Relaxed structures: Im-3m Mo(110) on Ibam V6Si5(110)

12 cells of Mo(110) on 2 of V6Si5(110), with [001] along [1-1-1]; the film is strained by +4.7% and −4.9% in the plane and −0.1% along its normal. The learned potential PET-MAD placed the film on the substrate, for up to three pairs of terminations. DFT then relaxed up to 6 Å on each side of the interface, with the rest of the substrate held and the rest of the film rigid, and the same atoms of each slab alone.

The interface (Mo72Si40V48), relaxed in r2SCAN+rVV10:
160
Lattice="-2.3965 8.7319 0 -9.5859 0 0 0 0 40.32" pbc="T T F"
Si -7.179 5.856 7.343
Si -2.386 5.856 7.343
Si -7.202 3.506 7.71
Si -2.409 3.506 7.71
Si -9.588 0.768 8.425
Si -4.795 0.768 8.425
Si -9.586 5.385 8.43
Si -4.794 5.385 8.43
V -9.591 3.085 8.816
V -4.798 3.085 8.816
V -10.82 7.421 8.919
V -8.345 7.418 8.919
V -6.027 7.421 8.919
V -3.552 7.418 8.919
V -7.19 1.527 9.33
V -2.397 1.527 9.33
V -7.193 4.894 9.664
V -2.4 4.894 9.664
V -9.588 0.764 10.899
V -4.795 0.764 10.899
Si -9.586 8.179 10.902
Si -4.793 8.179 10.902
Si -8.394 3.185 10.961
Si -5.989 3.185 10.962
Si -3.601 3.185 10.961
Si -1.196 3.185 10.962
V -9.587 5.545 11.075
V -4.794 5.545 11.075
Si -7.188 6.834 11.061
Si -2.395 6.834 11.061
V -7.192 1.44 12.228
V -2.399 1.44 12.228
V -7.191 4.836 12.701
V -2.398 4.836 12.701
V -9.586 3.3 13.109
V -4.793 3.3 13.109
V -10.784 7.603 13.054
V -8.388 7.603 13.054
V -5.991 7.603 13.054
V -3.595 7.603 13.054
Si -9.586 0.96 13.302
Si -4.793 0.96 13.302
Si -9.586 5.588 13.773
Si -4.793 5.588 13.773
Si -7.189 2.775 14.156
Si -2.397 2.775 14.156
Si -7.189 0.393 14.506
Si -2.397 0.393 14.506
Si -7.189 6.312 14.89
Si -2.397 6.312 14.89
Si -9.591 2.212 15.322
Si -4.797 2.212 15.328
V -2.397 8.603 15.548
V -8.391 4.303 15.629
V -5.984 4.305 15.625
V -3.605 4.304 15.628
V -1.191 4.306 15.635
V -7.188 8.607 15.561
V -9.56 7.069 15.991
V -4.797 7.087 15.972
V -7.198 1.711 16.422
V -2.427 1.704 16.439
V -2.373 6.304 17.502
V -7.223 6.308 17.58
V -9.592 2.394 17.739
Si -9.565 5.098 17.676
Si -4.806 5.155 17.663
Si -5.99 8.604 17.718
Si -10.753 8.655 17.681
Si -8.382 8.722 17.716
Si -3.62 8.66 17.678
V -4.815 2.397 17.767
Si -7.178 3.683 17.766
Si -2.422 3.708 17.759
V -9.452 7.097 19.221
V -2.562 1.58 19.267
V -7.261 1.579 19.391
V -4.668 7.1 19.409
V -10.77 4.369 19.738
V -2.413 8.718 19.716
V -4.789 0.042 19.84
V -8.414 4.207 19.79
V -5.981 4.413 19.786
V -3.59 4.569 19.752
Si -2.062 6.504 19.987
Si -9.966 2.198 20.107
Si -7.267 6.397 20.143
Si -4.728 2.415 20.207
Mo -1.342 0.428 21.913
Mo -9.923 5.598 21.948
Mo -10.693 8.425 21.873
Mo -6.51 1.905 21.963
Mo -2.137 3.248 21.961
Mo -5.553 6.968 21.96
Mo -3.089 6.202 22.112
Mo -8.145 7.718 22.128
Mo -3.907 1.124 22.164
Mo -8.967 2.698 22.176
Mo -4.722 4.043 22.189
Mo -7.307 4.827 22.186
Mo -8.722 1.146 24.233
Mo -1.696 1.882 24.248
Mo -10.353 6.989 24.234
Mo -3.322 7.722 24.22
Mo -6.135 0.438 24.279
Mo -4.298 2.609 24.306
Mo -6.905 3.336 24.339
Mo -9.53 4.095 24.276
Mo -2.513 4.786 24.264
Mo -5.129 5.539 24.328
Mo -7.753 6.26 24.295
Mo -5.917 8.425 24.291
Mo -1.323 0.435 26.472
Mo -3.917 1.164 26.491
Mo -6.52 1.882 26.489
Mo -9.116 2.612 26.49
Mo -2.12 3.349 26.479
Mo -4.716 4.075 26.5
Mo -7.329 4.8 26.5
Mo -9.928 5.53 26.48
Mo -2.931 6.263 26.485
Mo -5.525 6.989 26.49
Mo -8.131 7.71 26.487
Mo -10.725 8.438 26.47
Mo -6.123 0.436 28.706
Mo -8.72 1.163 28.706
Mo -1.73 1.891 28.706
Mo -4.326 2.619 28.706
Mo -6.922 3.346 28.706
Mo -9.518 4.074 28.706
Mo -2.529 4.802 28.706
Mo -5.125 5.529 28.706
Mo -7.721 6.257 28.706
Mo -10.317 6.985 28.706
Mo -3.327 7.713 28.706
Mo -5.924 8.44 28.706
Mo -1.327 0.435 30.942
Mo -3.923 1.163 30.942
Mo -6.519 1.89 30.942
Mo -9.115 2.618 30.942
Mo -2.126 3.345 30.942
Mo -4.722 4.073 30.942
Mo -7.318 4.801 30.942
Mo -9.914 5.529 30.942
Mo -2.925 6.256 30.942
Mo -5.521 6.984 30.942
Mo -8.117 7.712 30.942
Mo -10.713 8.439 30.942
Mo -6.121 0.438 33.047
Mo -8.717 1.166 33.047
Mo -1.728 1.893 33.047
Mo -4.324 2.621 33.047
Mo -6.92 3.349 33.047
Mo -9.516 4.076 33.047
Mo -2.526 4.804 33.047
Mo -5.123 5.532 33.047
Mo -7.719 6.259 33.047
Mo -10.315 6.987 33.047
Mo -3.325 7.715 33.047
Mo -5.921 8.442 33.047

The strained slab of Im-3m Mo(110) alone (Mo72), relaxed in r2SCAN+rVV10:
72
Lattice="-2.3965 8.7319 0 -9.5859 0 0 0 0 24" pbc="T T F"
Mo -1.341 0.452 6.548
Mo -3.937 1.18 6.548
Mo -6.533 1.907 6.548
Mo -9.129 2.635 6.548
Mo -2.14 3.363 6.548
Mo -4.736 4.09 6.548
Mo -7.332 4.818 6.548
Mo -9.928 5.546 6.548
Mo -2.939 6.273 6.548
Mo -5.535 7.001 6.548
Mo -8.131 7.729 6.548
Mo -10.727 8.456 6.548
Mo -6.134 0.452 8.645
Mo -8.73 1.18 8.645
Mo -1.74 1.908 8.645
Mo -4.336 2.635 8.645
Mo -6.933 3.363 8.645
Mo -9.529 4.091 8.645
Mo -2.539 4.818 8.645
Mo -5.135 5.546 8.645
Mo -7.731 6.274 8.645
Mo -10.328 7.001 8.645
Mo -3.338 7.729 8.645
Mo -5.934 8.457 8.645
Mo -1.342 0.452 10.878
Mo -3.938 1.18 10.878
Mo -6.534 1.907 10.878
Mo -9.13 2.635 10.878
Mo -2.14 3.363 10.878
Mo -4.737 4.09 10.878
Mo -7.333 4.818 10.878
Mo -9.929 5.546 10.878
Mo -2.939 6.273 10.878
Mo -5.535 7.001 10.878
Mo -8.132 7.729 10.878
Mo -10.728 8.456 10.878
Mo -6.134 0.453 13.099
Mo -8.73 1.18 13.099
Mo -1.741 1.908 13.099
Mo -4.337 2.635 13.099
Mo -6.933 3.363 13.099
Mo -9.529 4.091 13.099
Mo -2.54 4.818 13.099
Mo -5.136 5.546 13.099
Mo -7.732 6.274 13.099
Mo -10.328 7.001 13.099
Mo -3.338 7.729 13.099
Mo -5.935 8.457 13.099
Mo -1.338 0.452 15.335
Mo -3.934 1.179 15.335
Mo -6.53 1.907 15.335
Mo -9.126 2.635 15.335
Mo -2.137 3.362 15.335
Mo -4.733 4.09 15.335
Mo -7.329 4.817 15.335
Mo -9.925 5.545 15.335
Mo -2.936 6.273 15.335
Mo -5.532 7 15.335
Mo -8.128 7.728 15.335
Mo -10.724 8.456 15.335
Mo -6.132 0.455 17.44
Mo -8.728 1.182 17.44
Mo -1.738 1.91 17.44
Mo -4.335 2.638 17.44
Mo -6.931 3.365 17.44
Mo -9.527 4.093 17.44
Mo -2.537 4.821 17.44
Mo -5.133 5.548 17.44
Mo -7.73 6.276 17.44
Mo -10.326 7.004 17.44
Mo -3.336 7.731 17.44
Mo -5.932 8.459 17.44

The interface (Mo72Si40V48), relaxed in r2SCAN+rVV10:
160
Lattice="-2.3965 8.7319 0 -9.5859 0 0 0 0 38.4" pbc="T T F"
Si -9.585 4.029 6.613
Si -4.792 4.029 6.613
Si -9.585 8.625 6.76
Si -4.793 8.625 6.76
V -8.441 1.94 7.246
V -5.939 1.941 7.246
V -3.648 1.94 7.246
V -1.146 1.941 7.246
V -9.592 6.312 7.17
V -4.799 6.312 7.17
V -7.188 4.67 7.718
V -2.395 4.67 7.718
V -7.189 8.053 7.74
V -2.396 8.053 7.74
V -9.591 3.926 9.134
V -4.798 3.926 9.134
Si -7.191 2.611 9.213
Si -2.398 2.611 9.213
Si -10.796 6.398 9.222
Si -8.38 6.397 9.219
Si -6.004 6.398 9.222
Si -3.587 6.397 9.219
Si -9.586 1.211 9.325
Si -4.793 1.211 9.325
V -7.191 0.004 9.367
V -2.398 0.004 9.367
V -7.192 4.63 10.49
V -2.399 4.63 10.49
V -7.192 7.994 10.958
V -2.399 7.994 10.958
V -8.395 2.036 11.328
V -5.984 2.035 11.327
V -3.602 2.036 11.328
V -1.192 2.035 11.327
V -9.587 6.47 11.361
V -4.794 6.47 11.361
Si -9.587 4.134 11.585
Si -4.794 4.134 11.585
Si -7.189 0.024 12.031
Si -2.397 0.024 12.031
Si -7.189 5.943 12.415
Si -2.397 5.943 12.415
Si -7.189 3.561 12.764
Si -2.397 3.561 12.764
Si -9.586 0.748 13.148
Si -4.793 0.748 13.148
Si -9.586 5.376 13.619
Si -4.793 5.376 13.619
V -9.586 3.036 13.812
V -4.793 3.036 13.812
V -10.784 7.465 13.867
V -8.388 7.465 13.867
V -5.991 7.465 13.867
V -3.595 7.465 13.867
V -7.181 1.476 14.238
V -2.406 1.464 14.214
V -7.187 4.936 14.685
V -2.392 4.902 14.685
V -9.58 0.733 15.714
V -4.825 0.81 15.839
Si -3.593 3.147 15.919
Si -5.958 3.208 15.939
Si -4.824 8.128 15.923
Si -9.594 8.157 15.924
Si -8.391 3.18 15.969
Si -1.18 3.151 15.982
Si -7.252 6.948 16.029
Si -2.352 6.87 16.026
V -9.583 5.546 16.105
V -4.778 5.495 16.123
V -7.096 1.487 17.122
V -2.462 1.421 17.167
V -7.175 4.959 17.474
V -2.449 4.816 17.573
V -3.547 7.455 18.041
V -4.728 3.174 18.107
V -6.082 7.37 18.138
V -10.796 7.651 18.12
Si -9.809 0.903 18.159
V -8.458 7.544 18.189
V -9.444 3.179 18.264
Si -4.79 0.852 18.584
Si -9.844 5.479 18.621
Si -4.643 5.467 18.73
Si -6.986 3.223 19.023
Si -2.358 2.766 19.095
Si -2.4 0.304 19.257
Si -7.707 1.014 19.264
Mo -1.822 6.369 20.64
Mo -0.223 0.503 20.748
Mo -6.118 4.936 20.727
Mo -8.595 5.615 20.737
Mo -3.555 4.228 20.798
Mo -4.412 7.123 20.805
Mo -6.936 7.903 20.773
Mo -5.45 2.036 20.866
Mo -10.508 3.578 20.929
Mo -9.515 8.367 21.026
Mo -8.079 2.66 21.103
Mo -2.853 1.424 21.223
Mo -3.98 5.667 23.034
Mo -2.194 7.819 23.03
Mo -5.015 0.55 23.128
Mo -0.608 2.005 23.137
Mo -5.795 3.472 23.075
Mo -8.363 4.208 23.118
Mo -1.385 4.944 23.075
Mo -6.561 6.387 23.052
Mo -9.16 7.045 23.102
Mo -4.779 8.557 23.131
Mo -7.597 1.243 23.162
Mo -3.204 2.817 23.2
Mo -0.194 0.547 25.313
Mo -2.792 1.283 25.345
Mo -5.395 2.012 25.32
Mo -7.981 2.74 25.324
Mo -0.987 3.475 25.319
Mo -3.589 4.213 25.322
Mo -6.174 4.931 25.304
Mo -8.772 5.649 25.322
Mo -1.794 6.378 25.299
Mo -4.379 7.104 25.307
Mo -6.98 7.829 25.307
Mo -9.586 8.543 25.33
Mo -4.985 0.558 27.534
Mo -7.581 1.285 27.534
Mo -0.591 2.013 27.534
Mo -3.187 2.741 27.534
Mo -5.784 3.469 27.534
Mo -8.38 4.196 27.534
Mo -1.39 4.924 27.534
Mo -3.986 5.651 27.534
Mo -6.582 6.379 27.534
Mo -9.179 7.107 27.534
Mo -2.189 7.834 27.534
Mo -4.785 8.562 27.534
Mo -0.188 0.557 29.771
Mo -2.785 1.284 29.771
Mo -5.381 2.012 29.771
Mo -7.977 2.74 29.771
Mo -0.987 3.467 29.771
Mo -3.583 4.195 29.771
Mo -6.179 4.923 29.771
Mo -8.776 5.65 29.771
Mo -1.786 6.378 29.771
Mo -4.382 7.106 29.771
Mo -6.978 7.833 29.771
Mo -9.575 8.561 29.771
Mo -4.982 0.56 31.876
Mo -7.579 1.288 31.876
Mo -0.589 2.015 31.876
Mo -3.185 2.743 31.876
Mo -5.781 3.471 31.876
Mo -8.377 4.198 31.876
Mo -1.388 4.926 31.876
Mo -3.984 5.654 31.876
Mo -6.58 6.381 31.876
Mo -9.176 7.109 31.876
Mo -2.187 7.837 31.876
Mo -4.783 8.564 31.876
